Relaxed point defects in MgBeSe2 (Pna21)

Each is one defect in a periodic cell, named by the atoms that it adds and removes. Nearby atoms may have rearranged, and its site needn't be the most stable one. Unless it was free, the lattice is the bulk crystal's, which may come from another functional.

As in place of one Se atom (AsBe16Mg16Se31, charge +1), loosely relaxed in r2SCAN:
64
Lattice="-6.7312 -7.943 6.3992 6.7312 -7.943 6.3992 -6.7312 7.943 6.3992" pbc="T T T"
Se -1.996 -0.457 2.348
Se 0.778 -2.888 2.526
Be -0.111 -1.091 3.353
Se -3.78 -3.156 5.462
Se -0.307 -0.869 5.517
Se -4.092 -6.784 5.742
Se 2.646 -6.75 5.71
Se -4.067 1.152 5.729
Se -0.736 -5.149 5.797
Be -6.288 -6.953 6.272
Mg -2.736 -0.952 6.329
Mg -6.119 4.926 6.336
Be 0.497 -6.953 6.41
Be -2.906 -5.012 6.44
Be 3.868 -4.945 6.35
Mg 0.651 -3.071 6.406
Mg -6.177 -3.011 6.41
Be -6.246 1.001 6.395
Be -2.87 2.963 6.385
As -6.642 -7.089 8.499
Se 3.738 -4.674 8.589
Se -6.366 0.841 8.642
Se -2.988 3.099 8.62
Se 0.442 -7.14 8.664
Se -3.117 -4.904 8.686
Se 0.681 -10.736 8.904
Se -2.661 -9.119 8.93
Se 0.656 -2.856 8.943
Se -2.677 -1.209 8.891
Se -9.411 -1.136 8.948
Se -6.048 -2.775 8.964
Be -0.505 -1.034 9.523
Mg -3.986 0.93 9.542
Be -3.809 -10.96 9.578
Be -0.51 -8.917 9.636
Mg -4.105 -7.12 9.629
Mg 2.803 -6.79 9.583
Mg -0.679 -4.992 9.56
Mg -7.402 -4.854 9.609
Be -3.886 -2.988 9.605
Be -7.247 -0.973 9.61
Mg -7.317 2.99 9.644
Be 2.53 -11.38 9.771
Se -0.331 -0.858 11.734
Se -3.739 -11.07 11.816
Se -10.477 -3.152 11.83
Se -0.396 -8.774 11.862
Se -3.727 -3.099 11.871
Se -7.132 -0.822 11.859
Se -0.716 -13.062 12.057
Se -0.717 -5.142 12.14
Se -4.067 -6.762 12.155
Se -7.434 -5.153 12.155
Mg -2.678 -0.881 12.626
Mg -6.128 -3.008 12.715
Mg -2.769 -8.904 12.787
Be -6.21 -6.936 12.822
Be -2.872 -4.954 12.771
Mg -9.51 -0.975 12.759
Se -6.335 -7.123 15.04
Se -2.953 -4.77 15.057
Mg -7.371 -4.96 15.908
Be -3.905 -10.868 15.986
Mg -3.971 -6.983 15.975

As in place of one Se atom (AsBe16Mg16Se31, charge +3), loosely relaxed in r2SCAN:
64
Lattice="-6.7312 -7.943 6.3992 6.7312 -7.943 6.3992 -6.7312 7.943 6.3992" pbc="T T T"
Se 0.701 -2.825 2.566
Se -2.723 -1.136 2.608
Be -0.52 -1.073 3.217
Se -0.434 -0.834 5.446
Se -4.098 -6.78 5.697
Se -0.752 -5.099 5.711
Se -4.107 1.184 5.711
Se 2.609 -6.754 5.817
Se -3.98 -3.149 6.276
Be -2.894 2.977 6.338
Be -6.231 -6.971 6.374
Be 0.446 -6.88 6.411
Be 3.825 -4.948 6.393
Mg 0.599 -2.992 6.354
Be -6.238 1.034 6.389
Mg -6.093 4.949 6.42
Be -2.834 -5.153 6.454
Mg -2.749 -0.82 6.487
As -4.847 -3.657 8.522
Se -6.375 -7.238 8.604
Se 0.3 -7.023 8.646
Se 3.791 -4.751 8.633
Se -3.036 3.124 8.584
Se -2.959 -5.147 8.72
Se -6.303 0.78 8.651
Se -2.664 -9.196 8.896
Se 0.727 -2.767 8.915
Be 2.827 -10.855 8.989
Se 0.641 -10.759 9.014
Se -2.507 -0.957 9.041
Mg 2.701 -6.901 9.545
Mg -7.328 -5.104 9.477
Mg -7.299 3.01 9.546
Be -3.865 -10.957 9.594
Be -0.589 -8.809 9.593
Be -0.363 -0.939 9.636
Mg -4.084 -7.264 9.666
Mg -0.508 -4.83 9.694
Mg -3.982 1.046 9.684
Be -7.566 -0.527 9.769
Be -3.582 -2.555 9.889
Mg 0.417 -10.984 11.729
Se -3.758 -11.084 11.831
Se -0.472 -8.671 11.822
Se -10.49 -3.142 11.827
Se -7.147 -0.802 11.861
Se -0.344 -0.85 11.861
Se -3.765 -3.073 11.972
Se -0.77 -13.158 12.077
Se -7.437 -5.128 12.054
Se -4.085 -6.768 12.151
Se -0.702 -5.102 12.203
Be -6.241 -6.939 12.749
Mg -2.813 -8.911 12.771
Be -2.855 -4.999 12.791
Mg -6.218 -3.018 12.751
Mg -9.555 -0.972 12.757
Mg -2.7 -0.863 12.819
Se -6.294 -7.103 14.985
Se -2.958 -4.801 15.042
Se -2.689 -9.097 15.333
Mg -7.45 -5.086 15.891
Be -3.874 -10.917 16.018
Mg -3.996 -6.948 15.951

As in place of one Se atom (AsBe16Mg16Se31, charge +2, atomic moments summing to 0.5 μB), relaxed in r2SCAN:
64
Lattice="-6.7312 -7.943 6.3992 6.7312 -7.943 6.3992 -6.7312 7.943 6.3992" pbc="T T T"
Se -2.023 -0.507 2.339
Se 0.785 -2.839 2.513
Be -0.219 -1.173 3.456
Se -3.773 -3.155 5.452
Se -0.332 -0.888 5.574
Se 2.642 -6.749 5.708
Se -4.068 1.147 5.729
Se -4.112 -6.784 5.785
Se -0.741 -5.154 5.78
Be -6.325 -6.895 6.163
Be 3.854 -4.949 6.327
Mg -6.108 4.91 6.311
Be 0.492 -6.952 6.402
Be -2.902 -4.999 6.435
Mg 0.647 -3.096 6.428
Mg -6.164 -2.985 6.384
Mg -2.764 -0.959 6.364
Be -6.247 1.002 6.396
Be -2.873 2.95 6.38
As -6.683 -7.231 8.416
Se 3.768 -4.703 8.575
Se -6.35 0.841 8.642
Se -2.989 3.114 8.611
Se 0.432 -7.133 8.654
Se -3.1 -4.878 8.678
Se 0.682 -10.726 8.898
Se -2.661 -9.117 8.927
Se -6.02 -2.762 8.94
Se -2.662 -1.201 8.919
Se 0.688 -2.862 8.961
Se -9.402 -1.136 8.956
Be -0.488 -1.03 9.518
Mg -3.975 0.943 9.542
Be -3.805 -10.949 9.587
Be -0.506 -8.909 9.633
Mg 2.767 -6.78 9.594
Mg -0.669 -4.983 9.567
Be -3.869 -2.98 9.615
Be -7.249 -0.961 9.614
Mg -7.31 2.992 9.631
Mg -3.983 -7.071 9.665
Mg -7.425 -4.726 9.657
Be 2.528 -11.384 9.764
Se -0.346 -0.86 11.744
Se -3.754 -11.07 11.819
Se -10.459 -3.162 11.828
Se -0.399 -8.762 11.855
Se -3.74 -3.127 11.868
Se -7.128 -0.823 11.854
Se -0.734 -13.022 12.039
Se -7.423 -5.18 12.144
Se -0.717 -5.143 12.143
Se -4.066 -6.773 12.173
Mg -2.722 -0.902 12.573
Mg -6.13 -3.006 12.72
Mg -2.763 -8.916 12.796
Be -6.196 -6.951 12.84
Be -2.867 -4.963 12.784
Mg -9.5 -0.983 12.757
Se -6.326 -7.118 15.053
Se -2.949 -4.776 15.062
Mg -7.369 -4.945 15.885
Be -3.873 -10.868 15.995
Mg -3.965 -6.984 15.992

As in place of one Se atom (AsBe40Mg40Se79, charge -1), relaxed in r2SCAN:
160
Lattice="0 15.8859 0 6.7312 7.943 -12.7983 -13.4624 7.943 -6.3992" pbc="T T T"
Se -6.366 16.714 -16.965
Se -2.945 19.025 -16.967
Se -6.371 24.69 -16.972
Se -2.983 26.956 -16.962
Se -2.675 14.729 -16.665
Se -2.63 22.668 -16.651
Se -6.034 28.965 -16.666
As -6.018 21.042 -16.599
Mg -3.99 16.884 -16.053
Mg -7.306 18.957 -16.05
Mg -3.999 24.757 -16.053
Be -3.864 12.91 -16.023
Be -7.229 14.891 -16.022
Be -0.505 14.886 -16.022
Mg -0.601 18.887 -16.037
Be -3.913 20.861 -16.021
Be -7.2 22.789 -16.024
Be -0.487 22.844 -16.019
Mg -7.337 26.838 -16.033
Mg -0.613 26.826 -16.036
Se -3.756 12.747 -13.766
Se 2.978 12.749 -13.77
Se -0.388 15.05 -13.768
Se -7.122 15.052 -13.767
Se 2.974 20.689 -13.762
Se -0.379 23.003 -13.764
Se -3.696 20.682 -13.745
Se -7.147 23.049 -13.744
Se -0.697 10.749 -13.466
Se 2.678 17.038 -13.466
Se -4.067 17.054 -13.471
Se -7.454 18.662 -13.455
Se -0.684 18.681 -13.466
Se -4.069 24.995 -13.473
Se 2.67 24.994 -13.469
Se -7.436 26.653 -13.46
Mg -6.127 20.826 -12.998
Be -2.871 10.912 -12.823
Be 3.874 10.918 -12.818
Mg -6.13 12.887 -12.834
Mg 0.611 12.88 -12.833
Mg -9.495 14.921 -12.838
Mg -2.766 14.927 -12.846
Mg 4.002 14.907 -12.812
Be -6.241 16.885 -12.813
Be 0.509 16.877 -12.819
Be -9.601 18.852 -12.81
Be -2.856 18.857 -12.807
Be 3.865 18.856 -12.818
Mg 0.597 20.823 -12.84
Mg -9.497 22.864 -12.835
Mg -2.762 22.862 -12.845
Mg 3.971 22.865 -12.834
Be -6.242 24.839 -12.805
Be 0.506 24.826 -12.816
Be -9.606 26.806 -12.818
Se 0.391 8.771 -10.564
Se -9.713 11.077 -10.569
Se -2.977 11.08 -10.566
Se 3.741 11.079 -10.573
Se -6.347 16.711 -10.558
Se 0.383 16.714 -10.567
Se -9.721 19.019 -10.557
Se -2.979 19.021 -10.557
Se 3.746 19.027 -10.567
Se -6.349 24.669 -10.555
Se 4.056 6.779 -10.268
Se -6.036 13.079 -10.264
Se 0.688 13.078 -10.265
Se -9.4 14.717 -10.273
Se -2.674 14.718 -10.273
Se 4.042 14.731 -10.255
Se -6.04 21.025 -10.345
Se 0.69 21.021 -10.269
Se -9.407 22.664 -10.265
Se -2.673 22.663 -10.272
Mg -7.329 18.909 -9.672
Mg -3.975 8.906 -9.643
Mg 2.771 8.923 -9.638
Mg -0.601 10.945 -9.64
Mg -7.344 10.951 -9.631
Be -10.599 12.906 -9.614
Be -3.868 12.91 -9.617
Be 2.872 12.915 -9.626
Be -7.237 14.887 -9.606
Be -0.504 14.885 -9.619
Mg -10.702 16.843 -9.623
Mg -3.975 16.849 -9.64
Mg 2.76 16.845 -9.638
Mg -0.607 18.886 -9.641
Be -10.599 20.853 -9.613
Be -3.892 20.857 -9.642
Be 2.862 20.857 -9.623
Be -7.227 22.817 -9.637
Be -0.508 22.831 -9.623
Mg -10.706 24.795 -9.629
Se 2.966 4.807 -7.371
Se -0.402 7.11 -7.372
Se -10.504 12.732 -7.379
Se -3.764 12.745 -7.363
Se 2.975 12.742 -7.365
Se -7.146 15.05 -7.355
Se -0.393 15.053 -7.366
Se -10.492 20.685 -7.362
Se -3.775 20.683 -7.382
Se -7.125 22.992 -7.375
Se -10.8 9.102 -7.066
Se -4.063 9.107 -7.075
Se 2.656 9.102 -7.068
Se -7.431 10.745 -7.069
Se -0.702 10.75 -7.07
Se -10.797 17.044 -7.063
Se -4.069 17.043 -7.074
Se 2.656 17.056 -7.069
Se -7.435 18.689 -7.088
Se -0.706 18.693 -7.076
Mg 0.596 4.939 -6.439
Mg -2.776 6.966 -6.447
Be -12.978 8.945 -6.412
Be -6.234 8.937 -6.424
Be 0.493 8.937 -6.42
Be -9.606 10.921 -6.41
Be -2.87 10.916 -6.416
Mg -6.143 12.882 -6.43
Mg 0.609 12.88 -6.438
Mg -9.529 14.888 -6.405
Mg -2.766 14.916 -6.435
Be -12.974 16.873 -6.415
Be -6.242 16.881 -6.424
Be 0.494 16.886 -6.416
Be -9.603 18.851 -6.417
Be -2.878 18.859 -6.429
Mg -12.864 20.82 -6.43
Mg -6.144 20.819 -6.442
Mg -9.499 22.862 -6.435
Mg -12.859 12.875 -6.305
Se -6.333 8.766 -4.17
Se 0.389 8.774 -4.172
Se -2.976 11.08 -4.165
Se -6.323 16.728 -4.171
Se 0.383 16.721 -4.166
Se -2.975 19.031 -4.178
Se -6.041 5.13 -3.875
Se 0.698 5.138 -3.88
Se -2.672 6.774 -3.881
Se -6.023 13.081 -3.865
Se 0.695 13.077 -3.871
Se -2.667 14.721 -3.869
Mg -0.603 3.016 -3.228
Be -3.869 4.969 -3.221
Be -0.501 6.944 -3.217
Mg -3.965 8.901 -3.233
Mg -0.602 10.944 -3.235
Be -3.862 12.912 -3.216
Be -0.499 14.888 -3.217
Mg -3.958 16.861 -3.234
Se -0.378 7.098 -0.982
Se -0.391 15.047 -0.97
Se -0.702 2.801 -0.686
Se -0.701 10.752 -0.675

As in place of one Se atom (AsBe40Mg40Se79, atomic moments summing to 0.5 μB), relaxed in r2SCAN:
160
Lattice="0 15.8859 0 6.7312 7.943 -12.7983 -13.4624 7.943 -6.3992" pbc="T T T"
Se -6.335 16.711 -16.97
Se -2.957 19.038 -16.95
Se -2.982 26.964 -16.951
Se -6.339 24.631 -16.948
Se -2.673 14.721 -16.665
Se -2.614 22.689 -16.666
Se -6.035 28.964 -16.66
As -5.971 21.147 -16.611
Mg -7.374 18.888 -16.13
Be -3.866 12.913 -16.01
Be -7.237 14.887 -16.012
Be -0.504 14.89 -16.011
Mg -3.959 16.868 -16.037
Mg -0.592 18.892 -16.03
Be -3.825 20.904 -16.011
Be -0.465 22.841 -16.008
Mg -3.965 24.782 -16.021
Mg -7.327 26.824 -16.024
Mg -0.604 26.831 -16.029
Be -7.283 22.821 -15.918
Se -3.759 12.744 -13.758
Se 2.967 12.746 -13.761
Se -7.121 15.068 -13.766
Se -0.395 15.054 -13.759
Se -3.753 20.699 -13.75
Se 2.983 20.68 -13.756
Se -0.385 22.997 -13.756
Se -7.159 23.026 -13.694
Se -0.706 10.741 -13.463
Se 2.666 17.042 -13.454
Se -4.056 17.061 -13.47
Se -7.422 18.723 -13.53
Se -0.693 18.698 -13.463
Se -4.074 24.988 -13.456
Se 2.659 24.987 -13.465
Se -7.431 26.646 -13.458
Be -2.875 10.913 -12.81
Be 3.842 10.911 -12.823
Mg -6.131 12.892 -12.832
Mg 0.593 12.878 -12.83
Mg -9.493 14.923 -12.83
Mg -2.768 14.921 -12.83
Mg 3.974 14.912 -12.809
Be -6.229 16.906 -12.838
Be 0.494 16.884 -12.81
Be 3.864 18.849 -12.803
Be -9.592 18.873 -12.829
Be -2.862 18.869 -12.809
Mg -6.13 20.847 -12.834
Mg 0.609 20.824 -12.828
Mg -9.532 22.868 -12.804
Mg -2.758 22.867 -12.825
Mg 3.968 22.858 -12.835
Be -6.241 24.846 -12.786
Be 0.496 24.823 -12.81
Be -9.599 26.808 -12.807
Se 0.383 8.773 -10.559
Se -9.702 11.083 -10.556
Se -2.983 11.081 -10.559
Se 3.71 11.093 -10.574
Se -6.353 16.735 -10.581
Se 0.374 16.72 -10.558
Se -9.696 19.033 -10.571
Se -2.981 19.034 -10.559
Se 3.762 19.021 -10.552
Se -6.341 24.671 -10.541
Se 4.061 6.779 -10.268
Se -6.035 13.087 -10.266
Se 0.675 13.083 -10.261
Se -9.401 14.716 -10.263
Se -2.682 14.723 -10.262
Se -6.038 21.03 -10.263
Se 0.7 21.019 -10.262
Se -2.667 22.664 -10.26
Se 4.035 14.734 -10.241
Se -9.408 22.67 -10.246
Mg -3.967 8.909 -9.623
Mg 2.754 8.904 -9.629
Mg -0.612 10.945 -9.627
Mg -7.332 10.959 -9.619
Be -10.597 12.907 -9.606
Be -3.869 12.912 -9.61
Be 2.838 12.932 -9.607
Be -7.232 14.898 -9.621
Be -0.515 14.893 -9.609
Mg -10.69 16.855 -9.632
Mg -3.979 16.858 -9.639
Mg 2.741 16.861 -9.621
Mg -7.332 18.901 -9.623
Mg -0.611 18.895 -9.628
Be -10.595 20.855 -9.608
Be -3.871 20.861 -9.61
Be 2.87 20.855 -9.611
Be -7.234 22.838 -9.605
Be -0.498 22.83 -9.609
Mg -10.703 24.803 -9.622
Se 2.978 4.807 -7.36
Se -0.389 7.112 -7.358
Se -10.494 12.739 -7.353
Se -3.757 12.742 -7.358
Se 2.956 12.751 -7.358
Se -7.117 15.059 -7.367
Se -0.394 15.059 -7.358
Se -10.488 20.677 -7.357
Se -3.764 20.691 -7.359
Se -7.125 23 -7.354
Se -10.794 9.107 -7.059
Se -4.063 9.105 -7.059
Se 2.671 9.113 -7.065
Se -0.702 10.744 -7.061
Se -7.427 10.751 -7.057
Se -10.797 17.044 -7.063
Se -4.065 17.053 -7.071
Se 2.656 17.063 -7.056
Se -7.433 18.691 -7.057
Se -0.705 18.695 -7.06
Mg 0.603 4.939 -6.433
Mg -2.763 6.974 -6.429
Be -12.964 8.916 -6.422
Be -6.231 8.942 -6.408
Be 0.501 8.94 -6.406
Be -9.594 10.917 -6.399
Be -2.868 10.913 -6.406
Mg -12.881 12.787 -6.419
Mg -6.129 12.886 -6.427
Mg 0.586 12.879 -6.426
Mg -9.491 14.915 -6.432
Mg -2.768 14.92 -6.432
Be -12.962 16.854 -6.407
Be -6.229 16.885 -6.412
Be 0.491 16.889 -6.407
Be -9.602 18.852 -6.404
Be -2.874 18.863 -6.415
Mg -12.859 20.802 -6.426
Mg -6.136 20.826 -6.428
Mg -9.5 22.857 -6.433
Se -6.335 8.771 -4.157
Se 0.394 8.764 -4.151
Se -2.97 11.079 -4.155
Se -6.32 16.726 -4.16
Se 0.389 16.711 -4.157
Se -2.981 19.032 -4.165
Se -6.041 5.137 -3.863
Se 0.7 5.129 -3.867
Se -2.665 6.774 -3.863
Se -6.017 13.083 -3.861
Se 0.698 13.07 -3.86
Se -2.664 14.718 -3.864
Mg -0.608 3.002 -3.249
Be -3.871 4.973 -3.213
Be -0.497 6.931 -3.2
Mg -3.965 8.905 -3.224
Mg -0.6 10.937 -3.221
Be -3.855 12.908 -3.209
Be -0.498 14.88 -3.212
Mg -3.954 16.855 -3.232
Se -0.387 15.028 -0.962
Se -0.38 7.072 -0.941
Se -0.729 2.753 -0.689
Se -0.699 10.726 -0.652
